Relaxed structures from a DFT study of Cl substituting for Cu at the coincidence interface of Al-terminated θ-CuAl2(001) with Ti(0001)

They can include metastable forms and reference structures, such as a clean host or a free molecule. Learned potentials proposed many of the starting structures, and made any amorphous part.

A slab (Al60Cu30Ti60, net moment 3.5 μB), relaxed in r2SCAN with the first 33 atoms held:
150
Lattice="6.0007 6.0007 0 -12.0015 6.0007 0 0 0 32.61" pbc="T T F"
Ti -7.492 8.605 13.248
Ti 0.922 6.165 13.272
Ti -0.301 1.353 13.446
Ti -3.84 4.972 13.382
Ti 3.599 5.186 13.503
Ti -0.138 8.637 13.491
Ti -2.746 9.723 13.536
Ti -0.957 4.064 13.693
Ti -9.323 6.45 13.74
Ti -4.796 7.582 13.754
Ti 1.766 3.114 14.02
Ti -6.548 5.341 14.112
Ti -2.065 6.854 14.126
Ti -3.009 1.9 14.181
Ti -5.499 10.45 14.173
Cu -2.578 4.207 15.581
Cu 0.561 7.338 15.555
Cu -8.02 9.751 15.587
Al -4.906 3.702 15.719
Cu -11.01 6.674 15.705
Al -6.831 7.6 15.739
Al 1.985 5.353 15.826
Al -0.518 2.738 15.978
Al -9.131 5.097 15.972
Al 4.624 6.164 15.962
Al -4.099 6.186 16.127
Cu -3.94 8.69 16.074
Al -1.425 8.85 16.081
Al -0.828 5.589 16.41
Cu -6.556 5.29 16.787
Al -9.556 8.259 16.788
Al -5.887 10.033 16.922
Al -3.26 1.994 16.977
Ti 1.301 1.808 6.683
Ti -4.126 3.518 6.709
Ti -7.092 4.218 6.652
Ti 0.611 4.684 6.69
Ti -2.281 5.393 6.67
Ti 5.417 5.884 6.691
Ti 2.485 6.691 6.654
Ti -7.846 7.091 6.719
Ti -2.989 8.283 6.721
Ti -5.904 9.016 6.725
Ti -1.343 2.508 7
Ti -9.748 4.91 7.014
Ti 3.447 3.729 7.09
Ti -4.948 6.145 7.129
Ti -0.172 7.33 7.095
Ti -5.803 3.287 8.904
Ti 1.524 3.353 8.934
Ti -1.034 4.429 8.913
Ti 3.79 5.665 8.871
Ti -9.443 6.823 8.935
Ti -3.26 2.209 8.968
Ti -6.878 5.783 8.96
Ti -2.105 6.968 8.969
Ti -4.609 8.068 8.971
Ti -5.662 10.61 8.96
Ti -0.122 1.28 9.244
Ti 1.128 6.028 9.164
Ti -7.269 8.438 9.244
Ti -2.492 9.662 9.197
Ti -3.692 4.862 9.312
Ti 3.288 3.9 11.049
Ti -0.296 7.48 10.991
Ti -9.892 5.055 11.247
Ti -5.107 6.314 11.216
Ti -1.519 2.694 11.257
Ti -6.737 4.16 11.437
Ti 2.902 6.587 11.37
Ti -4.198 3.04 11.521
Ti 0.668 4.224 11.458
Ti -1.842 5.367 11.464
Ti 5.446 5.453 11.503
Ti -7.749 6.635 11.471
Ti -10.28 7.717 11.477
Ti -5.47 8.982 11.473
Ti -2.946 7.87 11.582
Cu 3.398 4.488 17.821
Cu -5.543 7.425 17.824
Cu 0.266 1.408 17.89
Cu -2.715 4.455 17.905
Cu 0.332 7.377 17.901
Cu -2.448 10.141 17.983
Al -9.605 6.313 18.861
Al -7.692 8.318 18.951
Al -1.661 2.409 19.135
Al -4.707 3.424 19.104
Al 1.291 3.476 19.062
Al -3.661 6.418 19.105
Al 2.391 6.408 19.146
Al -4.551 9.359 19.105
Al -6.598 5.391 19.228
Al -0.645 5.373 19.163
Al -1.684 8.232 19.221
Al -6.547 11.336 19.164
Cu 3.378 4.375 20.233
Cu 0.384 1.389 20.256
Cu -8.647 4.409 20.325
Cu -2.673 4.399 20.297
Cu -5.668 7.442 20.277
Cu 0.376 7.394 20.309
Al -9.617 8.375 21.445
Al -3.599 2.358 21.491
Al -6.6 3.446 21.512
Al -0.606 3.459 21.481
Al 1.302 5.345 21.485
Al -10.674 5.37 21.467
Al -4.714 5.375 21.483
Al -1.693 6.447 21.504
Al 4.311 6.445 21.463
Al -7.715 6.472 21.502
Al -3.604 8.348 21.523
Al -6.611 9.448 21.462
Cu 0.347 1.404 22.659
Cu -8.653 4.406 22.709
Cu -2.663 4.415 22.688
Cu 3.351 4.413 22.658
Cu -5.659 7.416 22.694
Cu 0.354 7.404 22.711
Al -1.709 2.351 23.834
Al 1.305 3.451 23.831
Al -7.713 8.368 23.848
Al -6.601 11.352 23.832
Al -4.712 3.466 23.864
Al -6.604 5.37 23.869
Al -0.597 5.351 23.86
Al -9.605 6.466 23.853
Al -3.6 6.474 23.857
Al 2.404 6.453 23.852
Al -1.698 8.36 23.884
Al -4.709 9.466 23.868
Cu 0.348 1.405 25.116
Cu -2.655 4.409 25.134
Cu 3.345 4.41 25.129
Cu -8.657 4.411 25.168
Cu -5.662 7.422 25.154
Cu 0.354 7.407 25.168
Al -3.546 2.315 26.078
Al -6.551 3.514 26.101
Al -0.581 3.473 26.078
Al 1.259 5.301 26.081
Al -4.721 5.353 26.1
Al -7.755 6.515 26.091
Al -1.733 6.477 26.104
Al 4.284 6.478 26.081
Al -9.598 8.349 26.101
Al -3.569 8.315 26.1
Al -6.586 9.506 26.093
Al -4.745 11.333 26.09

A slab (Al60ClCu29Ti60, net moment 13.6 μB), relaxed in r2SCAN with the first 33 atoms held:
150
Lattice="6.0007 6.0007 0 -12.0015 6.0007 0 0 0 32.61" pbc="T T F"
Ti -7.492 8.605 13.248
Ti 0.922 6.165 13.272
Ti -0.301 1.353 13.446
Ti -3.84 4.972 13.382
Ti 3.599 5.186 13.503
Ti -0.138 8.637 13.491
Ti -2.746 9.723 13.536
Ti -0.957 4.064 13.693
Ti -9.323 6.45 13.74
Ti -4.796 7.582 13.754
Ti 1.766 3.114 14.02
Ti -6.548 5.341 14.112
Ti -2.065 6.854 14.126
Ti -3.009 1.9 14.181
Ti -5.499 10.45 14.173
Cu -2.578 4.207 15.581
Cu 0.561 7.338 15.555
Cu -8.02 9.751 15.587
Al -4.906 3.702 15.719
Cu -11.01 6.674 15.705
Al -6.831 7.6 15.739
Al 1.985 5.353 15.826
Al -0.518 2.738 15.978
Al -9.131 5.097 15.972
Al 4.624 6.164 15.962
Al -4.099 6.186 16.127
Cu -3.94 8.69 16.074
Al -1.425 8.85 16.081
Al -0.828 5.589 16.41
Cu -6.556 5.29 16.787
Al -9.556 8.259 16.788
Al -5.887 10.033 16.922
Al -3.26 1.994 16.977
Cl -10.848 6.005 4.919
Ti 1.295 1.813 6.654
Ti -4.21 3.483 6.742
Ti -7.11 4.212 6.702
Ti 0.59 4.651 6.709
Ti -2.309 5.397 6.732
Ti 5.36 5.865 6.659
Ti 2.501 6.608 6.684
Ti -7.782 7.082 6.745
Ti -3.014 8.266 6.743
Ti -5.912 8.956 6.74
Ti -9.746 4.902 6.904
Ti -1.374 2.522 6.992
Ti 3.435 3.717 7.014
Ti -4.944 6.111 7.016
Ti -0.171 7.31 7.024
Ti -5.847 3.239 8.909
Ti 1.535 3.346 8.925
Ti -1.045 4.408 8.929
Ti 3.787 5.631 8.89
Ti -9.444 6.785 8.896
Ti -5.632 10.602 8.915
Ti -3.264 2.199 8.952
Ti -6.842 5.79 8.951
Ti -2.085 6.984 8.963
Ti -4.642 8.008 8.954
Ti -0.133 1.278 9.214
Ti 1.106 6.028 9.163
Ti -7.308 8.464 9.246
Ti -2.55 9.693 9.194
Ti -3.727 4.869 9.285
Ti -0.306 7.458 11.024
Ti 3.269 3.889 11.083
Ti -1.528 2.676 11.264
Ti -9.909 5.048 11.287
Ti -5.113 6.296 11.255
Ti -6.764 4.153 11.426
Ti 0.652 4.221 11.449
Ti 2.882 6.581 11.363
Ti -5.488 8.974 11.449
Ti 1.703 1.706 11.455
Ti -4.21 3.044 11.507
Ti -1.868 5.354 11.455
Ti 5.431 5.456 11.478
Ti -7.761 6.638 11.452
Ti -2.958 7.871 11.57
Cu 3.393 4.489 17.818
Cu -5.548 7.423 17.831
Cu 0.262 1.408 17.881
Cu -2.738 4.467 17.903
Cu 0.336 7.372 17.91
Cu -2.445 10.135 17.984
Al -9.614 6.306 18.854
Al -7.694 8.319 18.949
Al -1.653 2.425 19.124
Al -4.71 3.419 19.116
Al 1.284 3.481 19.051
Al -3.67 6.425 19.12
Al -4.554 9.357 19.11
Al -6.6 5.395 19.235
Al -0.659 5.38 19.166
Al 2.398 6.416 19.154
Al -1.678 8.233 19.237
Al -6.552 11.341 19.157
Cu 0.383 1.392 20.242
Cu 3.375 4.375 20.228
Cu -8.647 4.408 20.325
Cu -2.681 4.404 20.296
Cu -5.675 7.445 20.299
Cu 0.379 7.391 20.332
Al -9.616 8.368 21.433
Al -3.601 2.359 21.51
Al -6.597 3.445 21.538
Al -0.607 3.459 21.472
Al 1.301 5.343 21.5
Al -10.68 5.376 21.457
Al -4.724 5.38 21.507
Al -7.71 6.472 21.521
Al -1.695 6.454 21.521
Al 4.311 6.454 21.455
Al -3.606 8.347 21.538
Al -6.609 9.456 21.475
Cu 0.345 1.408 22.675
Cu -8.646 4.402 22.705
Cu -2.674 4.425 22.683
Cu 3.351 4.414 22.654
Cu -5.664 7.429 22.728
Cu 0.359 7.395 22.745
Al -1.72 2.325 23.741
Al 1.296 3.434 23.758
Al -9.601 6.505 23.758
Al -6.584 11.37 23.751
Al -4.704 3.455 23.894
Al -0.613 5.331 23.862
Al -6.615 5.384 23.897
Al 2.4 6.409 23.887
Al -3.608 6.477 23.868
Al -7.706 8.415 23.884
Al -1.688 8.361 23.898
Al -4.691 9.489 23.871
Cu -2.635 4.388 25.139
Cu -8.683 4.436 25.171
Cu 3.349 4.414 25.153
Cu 0.389 7.372 25.226
Cu -5.697 7.464 25.213
Al -0.599 3.171 26.039
Al -3.415 2.24 26.054
Al 2.171 2.372 26.082
Al -6.564 3.519 26.126
Al 1.168 5.128 26.051
Al -4.713 5.358 26.124
Al -10.719 5.668 26.06
Al -1.738 6.468 26.115
Al 4.529 6.462 26.055
Al -7.886 6.586 26.065
Al -3.559 8.321 26.109
Al -6.474 9.7 26.058
